Relaxed structures: Im-3m Li(110) on Fm-3m HfN(100)

12 cells of Li(110) on 10 of HfN(100), with [1-11] along [010]; the film is strained by +0.9% and −1.4% in the plane and −0.3% along its normal. The learned potential PET-MAD placed the film on the substrate, for up to three pairs of terminations. DFT then relaxed up to 6 Å on each side of the interface, with the rest of the substrate held and the rest of the film rigid, and the same atoms of each slab alone.

The interface (Hf60Li60N60), relaxed in r2SCAN+rVV10:
180
Lattice="-6.3839 6.3839 0 -9.5759 -6.3839 0 0 0 36" pbc="T T F"
N -12.761 -3.192 6.577
N -9.569 -3.192 6.577
N -6.377 -3.192 6.577
N -15.953 0 6.577
N -12.761 0 6.577
N -9.569 0 6.577
N -6.377 0 6.577
N -3.185 0 6.577
N -9.569 3.192 6.577
N -6.377 3.192 6.577
Hf -11.167 -4.788 6.778
Hf -7.975 -4.788 6.778
Hf -14.359 -1.596 6.778
Hf -11.167 -1.596 6.778
Hf -7.975 -1.596 6.778
Hf -4.783 -1.596 6.778
Hf -11.167 1.596 6.778
Hf -7.975 1.596 6.778
Hf -4.783 1.596 6.778
Hf -7.975 4.788 6.778
N -11.168 -4.788 8.916
N -7.976 -4.788 8.916
Hf -9.574 -3.193 8.938
Hf -6.382 -3.193 8.938
N -14.36 -1.597 8.916
N -11.168 -1.597 8.916
N -7.976 -1.597 8.916
N -4.784 -1.597 8.916
Hf -12.766 -0.001 8.938
Hf -9.574 -0.001 8.938
Hf -6.382 -0.001 8.938
Hf -3.19 -0.001 8.938
N -11.168 1.595 8.916
N -7.976 1.595 8.916
N -4.784 1.595 8.916
Hf -9.574 3.191 8.938
Hf -6.382 3.191 8.938
Hf -3.19 3.191 8.938
N -7.976 4.787 8.916
Hf -6.382 6.383 8.938
Hf -7.98 -4.788 11.19
N -9.576 -3.192 11.19
N -6.384 -3.192 11.19
Hf -11.172 -1.596 11.19
Hf -7.98 -1.596 11.19
Hf -4.788 -1.596 11.19
N -12.768 0 11.19
N -9.576 0 11.19
N -6.384 0 11.19
N -3.192 0 11.19
N 0 0 11.19
Hf -11.172 1.596 11.19
Hf -7.98 1.596 11.19
Hf -4.788 1.596 11.19
Hf -1.596 1.596 11.19
N -9.576 3.192 11.19
N -6.384 3.192 11.19
N -3.192 3.192 11.19
Hf -7.98 4.788 11.19
Hf -4.788 4.788 11.19
N -7.981 -4.787 13.407
N -11.173 -1.595 13.409
N -7.98 -1.595 13.409
N -4.789 -1.594 13.41
Hf -6.385 0.008 13.449
N -11.172 1.598 13.409
N -7.979 1.598 13.413
N -4.788 1.596 13.414
N -1.597 1.596 13.412
Hf -6.384 3.188 13.447
Hf -3.193 3.187 13.449
N -7.98 4.789 13.412
N -4.788 4.788 13.41
Hf -9.577 -6.38 13.455
Hf -9.577 -3.195 13.453
Hf -6.384 -3.194 13.454
Hf -12.768 0.005 13.453
Hf -9.575 0.007 13.453
Hf -3.192 0.005 13.451
Hf -9.573 3.189 13.455
Hf -7.98 -4.785 15.675
Hf -11.173 -1.595 15.68
Hf -7.981 -1.588 15.681
Hf -4.789 -1.591 15.684
Hf -11.169 1.599 15.677
Hf -7.978 1.601 15.683
Hf -4.792 1.599 15.685
Hf -1.601 1.598 15.681
Hf -7.978 4.785 15.685
Hf -4.788 4.784 15.683
N -9.576 -3.19 15.754
N -6.384 -3.187 15.751
N -12.769 0.001 15.75
N -9.576 0.004 15.759
N -6.384 0.003 15.76
N -3.192 0.001 15.755
N 0 0.001 15.753
N -9.577 3.195 15.761
N -6.384 3.193 15.766
N -3.193 3.193 15.76
N -11.168 -4.788 17.94
N -7.981 -4.784 17.943
Hf -9.577 -3.185 17.94
Hf -6.389 -3.188 17.932
N -14.358 -1.584 17.916
N -11.171 -1.594 17.923
N -7.984 -1.593 17.919
N -4.793 -1.599 17.913
Hf -12.762 0.005 17.929
Hf -9.578 0 17.949
N -11.175 1.599 17.945
N -7.985 1.602 17.943
N -4.783 1.593 17.918
N -7.978 4.793 17.929
Hf -6.381 6.383 17.929
Hf -6.388 0.005 17.964
Hf -3.194 -0.007 17.954
Hf -9.575 3.199 17.951
Hf -6.377 3.198 17.986
Hf -3.195 3.197 17.96
Li -11.174 -1.593 19.93
Li -7.981 -1.602 19.916
Li -4.833 -1.63 19.894
Li -14.318 -1.51 19.908
Li -4.736 1.547 19.899
Li -7.97 4.83 19.943
Li -11.145 -4.792 19.953
Li -7.982 -4.784 19.976
Li -11.197 1.598 19.984
Li -8.027 1.606 19.976
Li -6.061 3.129 21.463
Li -3.527 -0.063 21.804
Li -6.247 0.014 21.826
Li -9.552 3.715 21.836
Li -9.756 -2.83 21.93
Li -9.305 -0.153 21.899
Li -3.431 3.159 21.921
Li -6.525 -2.713 21.984
Li -12.591 -0.519 22.01
Li -6.433 5.58 22.155
Li -8.056 -4.981 22.574
Li -1.542 1.339 22.569
Li -11.116 1.728 22.639
Li -7.823 2.036 22.774
Li -9.853 -5.361 24.706
Li -11.981 -3.233 24.706
Li -8.523 -2.701 24.706
Li -5.065 -2.169 24.706
Li -14.109 -1.105 24.706
Li -10.651 -0.573 24.706
Li -7.193 -0.041 24.706
Li -3.735 0.491 24.706
Li -12.779 1.555 24.706
Li -9.321 2.087 24.706
Li -5.863 2.619 24.706
Li -7.991 4.747 24.706
Li -8.121 -5.107 27.116
Li -10.249 -2.979 27.116
Li -6.791 -2.447 27.116
Li -3.333 -1.915 27.116
Li -12.377 -0.851 27.116
Li -8.919 -0.319 27.116
Li -5.461 0.213 27.116
Li -2.003 0.745 27.116
Li -11.047 1.809 27.116
Li -7.589 2.341 27.116
Li -4.131 2.873 27.116
Li -6.259 5.001 27.116
Li -9.853 -5.358 29.471
Li -11.981 -3.23 29.471
Li -8.523 -2.698 29.471
Li -5.065 -2.166 29.471
Li -14.109 -1.102 29.471
Li -10.651 -0.57 29.471
Li -7.193 -0.038 29.471
Li -3.735 0.494 29.471
Li -12.779 1.558 29.471
Li -9.321 2.09 29.471
Li -5.863 2.622 29.471
Li -7.991 4.75 29.471

The strained slab of Im-3m Li(110) alone (Li60), relaxed in r2SCAN+rVV10:
60
Lattice="-6.3839 6.3839 0 -9.5759 -6.3839 0 0 0 23.04" pbc="T T F"
Li -9.849 -5.359 6.757
Li -11.977 -3.231 6.757
Li -8.519 -2.699 6.757
Li -5.061 -2.167 6.757
Li -14.105 -1.103 6.757
Li -10.647 -0.571 6.757
Li -7.189 -0.039 6.757
Li -3.731 0.493 6.757
Li -12.775 1.557 6.757
Li -9.317 2.089 6.757
Li -5.859 2.621 6.757
Li -7.987 4.749 6.757
Li -8.117 -5.105 9.111
Li -10.245 -2.977 9.111
Li -6.787 -2.445 9.111
Li -3.329 -1.913 9.111
Li -12.373 -0.849 9.111
Li -8.915 -0.317 9.111
Li -5.457 0.215 9.111
Li -1.999 0.747 9.111
Li -11.043 1.811 9.111
Li -7.585 2.343 9.111
Li -4.127 2.875 9.111
Li -6.255 5.003 9.111
Li -9.848 -5.364 11.517
Li -11.976 -3.236 11.517
Li -8.518 -2.703 11.517
Li -5.06 -2.171 11.517
Li -14.104 -1.107 11.517
Li -10.646 -0.575 11.517
Li -7.188 -0.043 11.517
Li -3.73 0.489 11.517
Li -12.774 1.553 11.517
Li -9.316 2.085 11.517
Li -5.858 2.617 11.517
Li -7.986 4.744 11.517
Li -8.117 -5.109 13.927
Li -10.245 -2.981 13.927
Li -6.787 -2.449 13.927
Li -3.329 -1.917 13.927
Li -12.373 -0.853 13.927
Li -8.915 -0.321 13.927
Li -5.457 0.211 13.927
Li -1.999 0.743 13.927
Li -11.043 1.807 13.927
Li -7.585 2.339 13.927
Li -4.127 2.871 13.927
Li -6.255 4.999 13.927
Li -9.848 -5.36 16.283
Li -11.976 -3.232 16.283
Li -8.518 -2.7 16.283
Li -5.061 -2.168 16.283
Li -14.104 -1.104 16.283
Li -10.646 -0.572 16.283
Li -7.188 -0.04 16.283
Li -3.73 0.492 16.283
Li -12.774 1.556 16.283
Li -9.316 2.088 16.283
Li -5.859 2.62 16.283
Li -7.986 4.748 16.283
